Relaxed surfaces of Zr3GaC (Cmcm)

Miller indices refer to the conventional cell with roughly a = 3.4 Å, b = 11.4 Å, c = 8.9 Å. A slab's termination, or an adsorbate's site, needn't be the most stable one. Unless it was free, the lattice is the bulk crystal's, which may come from another functional.

A (010) slab (6 C, 6 Ga and 18 Zr atoms), relaxed in PBEsol:
30
Lattice="3.3834 0 0 0 8.9606 0 0 0 32.0617" pbc="T T F"
Ga 0 2.24 7.692
Zr 0 4.961 8.904
Zr 0 8.48 8.904
Zr 1.692 2.24 9.823
C 1.692 4.515 10.286
C 1.692 8.926 10.286
Zr 1.692 6.72 10.947
Zr 0 0.404 11.78
Zr 0 4.077 11.78
Ga 1.692 2.24 13.187
Ga 0 6.72 13.179
Zr 1.692 4.895 14.56
Zr 1.692 8.546 14.56
Zr 0 2.24 15.466
C 0 0 16.031
C 0 4.48 16.031
Zr 0 6.72 16.596
Zr 1.692 0.415 17.502
Zr 1.692 4.066 17.502
Ga 0 2.24 18.883
Ga 1.692 6.72 18.875
Zr 0 4.884 20.282
Zr 0 8.557 20.282
Zr 1.692 2.24 21.114
C 1.692 0.035 21.776
C 1.692 4.445 21.776
Zr 1.692 6.72 22.238
Zr 0 0.48 23.158
Zr 0 4 23.158
Ga 0 6.72 24.37

A (010) slab (6 C, 6 Ga and 18 Zr atoms), relaxed in PBEsol with the first 14 atoms held:
30
Lattice="3.3834 0 0 0 8.9606 0 0 0 30.7683" pbc="T T F"
Ga 0 6.72 11.791
Ga 1.692 2.24 11.853
Zr 1.692 4.904 13.208
Zr 1.692 8.537 13.208
Zr 0 2.24 14.109
C 0 0 14.676
C 0 4.48 14.676
Zr 0 6.72 15.243
Zr 1.692 0.423 16.143
Zr 1.692 4.057 16.143
Ga 1.692 6.72 17.499
Ga 0 2.24 17.56
Zr 0 4.904 18.916
Zr 0 8.537 18.916
Zr 0 5.015 7.587
Zr 0 8.426 7.587
Zr 1.692 2.24 8.457
C 1.692 4.492 8.932
C 1.692 8.949 8.932
Zr 1.692 6.72 9.573
Zr 0 0.427 10.435
Zr 0 4.053 10.435
Zr 1.692 2.24 19.83
C 1.692 0.014 20.386
C 1.692 4.467 20.386
Zr 1.692 6.72 20.853
Zr 0 0.403 21.872
Zr 0 4.078 21.872
Ga 0 6.72 23.007
Ga 1.692 2.24 23.115

A (011) slab (6 C, 6 Ga and 18 Zr atoms), relaxed in PBEsol:
30
Lattice="3.3834 0 0 0 14.5124 0 0 0 24.8726" pbc="T T F"
Zr 0 13.565 7.703
Zr 1.692 10.925 7.799
Zr 0 3.023 8.374
C 1.692 4.43 8.788
Ga 1.692 8.195 8.938
Ga 1.692 0.841 8.979
C 0 11.78 8.987
Zr 0 5.866 9.375
Zr 1.692 12.644 10.261
Zr 0 9.958 10.38
Zr 1.692 3.507 10.962
Zr 0 0.788 11.233
Zr 1.692 7.571 11.801
Ga 0 5.32 12.294
C 1.692 1.724 12.436
C 0 8.98 12.436
Ga 0 12.639 12.579
Zr 1.692 10.388 13.072
Zr 0 2.659 13.639
Zr 1.692 14.452 13.91
Zr 0 8.001 14.493
Zr 1.692 5.316 14.612
Zr 0 12.093 15.498
Ga 1.692 2.606 15.894
C 0 6.179 15.886
Ga 1.692 9.765 15.935
C 1.692 13.53 16.084
Zr 0 0.424 16.499
Zr 1.692 7.035 17.074
Zr 0 4.395 17.17

A (130) slab (10 C, 10 Ga and 30 Zr atoms), relaxed in PBEsol:
50
Lattice="7.6378 0 0 0 8.9606 0 0 0 26.3369" pbc="T T F"
Ga 2.047 6.72 7.536
Zr 7.528 4.879 7.92
Zr 4.904 6.72 7.887
Zr 7.528 8.562 7.92
C 5.404 0.002 8.146
C 5.404 4.478 8.146
Zr 3.203 0.414 8.426
Zr 3.203 4.067 8.426
Ga 1.008 2.24 8.551
Zr 5.835 2.24 8.671
Ga 7.587 6.72 10.006
Zr 2.791 6.72 10.244
Zr 5.386 4.92 10.417
Zr 5.386 8.521 10.417
C 3.141 0.007 10.625
C 3.141 4.474 10.625
Zr 0.911 0.438 10.869
Zr 0.911 4.042 10.869
Zr 3.592 2.24 10.954
Ga 6.367 2.24 11.372
Ga 5.265 6.72 12.622
Zr 3.103 4.866 12.839
Zr 0.477 6.72 12.808
Zr 3.103 8.575 12.839
C 0.893 0 13.168
C 0.893 4.48 13.168
Zr 6.322 0.386 13.498
Zr 1.31 2.24 13.529
Zr 6.322 4.095 13.498
Ga 4.16 2.24 13.715
Ga 3.058 6.72 14.964
Zr 5.833 6.72 15.383
Zr 0.876 4.919 15.468
Zr 0.876 8.522 15.468
C 6.283 4.487 15.712
C 6.283 8.954 15.712
Zr 4.038 0.44 15.92
Zr 4.038 4.041 15.92
Zr 6.633 2.24 16.093
Ga 1.838 2.24 16.331
Zr 3.59 6.72 17.666
Ga 0.779 6.72 17.786
Zr 6.221 4.894 17.911
Zr 6.221 8.547 17.911
C 4.02 4.483 18.191
C 4.02 8.958 18.191
Zr 1.897 0.399 18.417
Zr 1.897 4.081 18.417
Zr 4.521 2.24 18.45
Ga 7.378 2.24 18.801

A (001) slab (4 C, 4 Ga and 12 Zr atoms), relaxed in PBEsol with the first 10 atoms held:
20
Lattice="3.3834 0 0 1.6917 5.7079 0 0 0 31.1043" pbc="T T F"
Zr 1.692 1.468 11.98
C 0 0 12.404
Zr 3.383 4.24 12.827
Zr 3.383 0.567 14.644
Ga 1.692 2.823 14.644
Zr 3.383 4.24 16.461
C 0 0 16.884
Zr 1.692 1.468 17.307
Ga 3.383 2.885 19.124
Zr 1.692 5.141 19.124
Zr 3.383 4.191 7.558
C 1.692 5.615 7.86
Zr 1.692 1.372 8.372
Ga 3.383 2.853 10.127
Zr 1.692 5.13 10.176
Zr 1.692 1.456 20.914
C 0 -0.001 21.337
Zr 3.383 4.216 21.806
Zr 3.383 0.482 23.484
Ga 1.692 2.782 23.602

A (021) slab (6 C, 6 Ga and 18 Zr atoms), relaxed in PBEsol with the first 13 atoms held:
30
Lattice="3.3834 0 0 1.6917 10.6241 0 0 0 29.5112" pbc="T T F"
Zr 1.692 1.923 12.314
Zr 1.692 7.279 12.383
Ga 3.383 9.572 12.602
Zr 3.383 4.548 13.054
C 3.383 2.354 13.779
Zr 3.383 0.16 14.505
Ga 1.692 5.76 14.957
Zr 1.692 2.786 15.245
Zr 3.383 8.054 15.176
C 1.692 9.2 16.187
Zr 3.383 4.989 17.128
Zr 3.383 10.345 17.197
Ga 3.383 2.015 17.416
Zr 1.692 9.65 7.593
Ga 1.692 6.756 7.923
Zr 1.692 1.536 8.371
C 3.383 10.036 8.993
Zr 3.383 7.858 9.778
Ga 3.383 2.728 10.224
Zr 1.692 5.029 10.311
Zr 1.692 10.428 10.473
C 3.383 6.131 11.344
Zr 1.692 7.616 17.847
C 1.692 5.442 18.623
Zr 1.692 3.237 19.243
Ga 3.383 8.841 19.737
Zr 3.383 5.843 20.028
Zr 3.383 0.548 20.059
C 1.692 1.742 21.077
Zr 3.383 2.98 21.76

A (150) slab (12 C, 12 Ga and 36 Zr atoms), relaxed in PBEsol:
60
Lattice="8.9606 0 0 0 10.2041 0 0 0 25.4603" pbc="T T F"
Zr 6.72 1.348 7.737
Ga 2.24 5.484 7.655
Zr 0.41 3.248 7.817
Zr 4.071 3.248 7.817
C 0.027 1.053 8.033
C 4.453 1.053 8.033
Zr 4.855 9.103 8.268
Zr 8.586 9.103 8.268
Zr 2.24 0.772 8.643
Ga 6.72 6.948 8.585
Ga 2.24 8.138 8.983
Zr 6.72 4.059 9.445
Zr 0.386 6.053 9.666
Zr 4.094 6.053 9.666
C 4.484 3.82 9.9
C 8.956 3.82 9.9
Zr 4.905 1.582 10.244
Zr 8.536 1.582 10.244
Ga 6.72 9.56 10.304
Zr 2.24 3.478 10.357
Ga 2.24 0.843 11.376
Zr 6.72 6.919 11.419
Zr 0.457 8.807 11.443
Zr 4.024 8.807 11.443
C 0.015 6.609 11.822
C 4.465 6.609 11.822
Zr 4.875 4.374 12.06
Zr 8.566 4.374 12.06
Ga 6.72 2.237 12.303
Zr 2.24 6.294 12.334
Zr 6.72 9.757 13.126
Ga 2.24 3.61 13.158
Zr 0.395 1.472 13.4
Zr 4.085 1.472 13.4
C 4.496 9.442 13.639
C 8.945 9.442 13.639
Zr 4.937 7.244 14.017
Zr 8.504 7.244 14.017
Zr 2.24 9.132 14.042
Ga 6.72 5.004 14.085
Zr 6.72 2.369 15.103
Zr 0.424 4.264 15.217
Zr 4.056 4.264 15.217
Ga 2.24 6.491 15.157
C 0.004 2.027 15.561
C 4.476 2.027 15.561
Zr 4.867 9.998 15.795
Zr 8.574 9.998 15.795
Zr 2.24 1.788 16.016
Ga 6.72 7.913 16.477
Zr 6.72 5.075 16.817
Ga 2.24 9.103 16.875
Zr 0.375 6.948 17.192
Zr 4.106 6.948 17.192
C 4.507 4.794 17.428
C 8.934 4.794 17.428
Zr 4.89 2.599 17.644
Zr 8.551 2.599 17.644
Zr 2.24 4.499 17.723
Ga 6.72 0.362 17.805

A (023) slab (8 C, 8 Ga and 24 Zr atoms), relaxed in PBEsol with the first 13 atoms held:
40
Lattice="3.3834 0 0 1.6917 19.3264 0 0 0 26.3831" pbc="T T F"
Ga 3.383 6.52 11.192
C 1.692 2.98 11.868
Ga 1.692 18.767 12.544
Zr 3.383 9.578 12.793
Zr 3.383 4.084 12.924
Zr 3.383 13.675 12.886
C 1.692 15.172 13.192
Zr 1.692 6.933 13.459
Zr 3.383 16.669 13.497
Zr 1.692 1.439 13.59
Ga 1.692 11.577 13.839
C 3.383 8.037 14.515
Ga 1.692 4.497 15.191
Zr 1.692 18.77 7.622
Zr 3.383 16.21 8.253
Ga 1.692 1.511 8.535
C 1.692 17.272 9.246
Ga 3.383 13.753 9.921
Zr 1.692 4.457 10.249
Zr 1.692 8.612 10.312
Zr 3.383 18.379 10.313
C 3.383 10.061 10.486
Zr 3.383 1.876 10.787
Zr 1.692 11.584 10.815
Zr 1.692 15.748 10.976
Zr 1.692 14.593 15.409
Zr 1.692 9.159 15.557
Zr 1.692 18.724 15.571
C 1.692 0.901 15.877
Zr 3.383 2.384 16.096
Zr 3.383 11.976 16.073
Zr 3.383 6.515 16.223
Ga 3.383 16.57 16.474
C 1.692 13.078 17.143
Ga 3.383 9.543 17.802
Zr 1.692 4.548 18.12
Zr 3.383 14.135 18.148
C 3.383 5.968 18.52
Zr 1.692 7.466 18.682
Zr 1.692 11.544 18.728
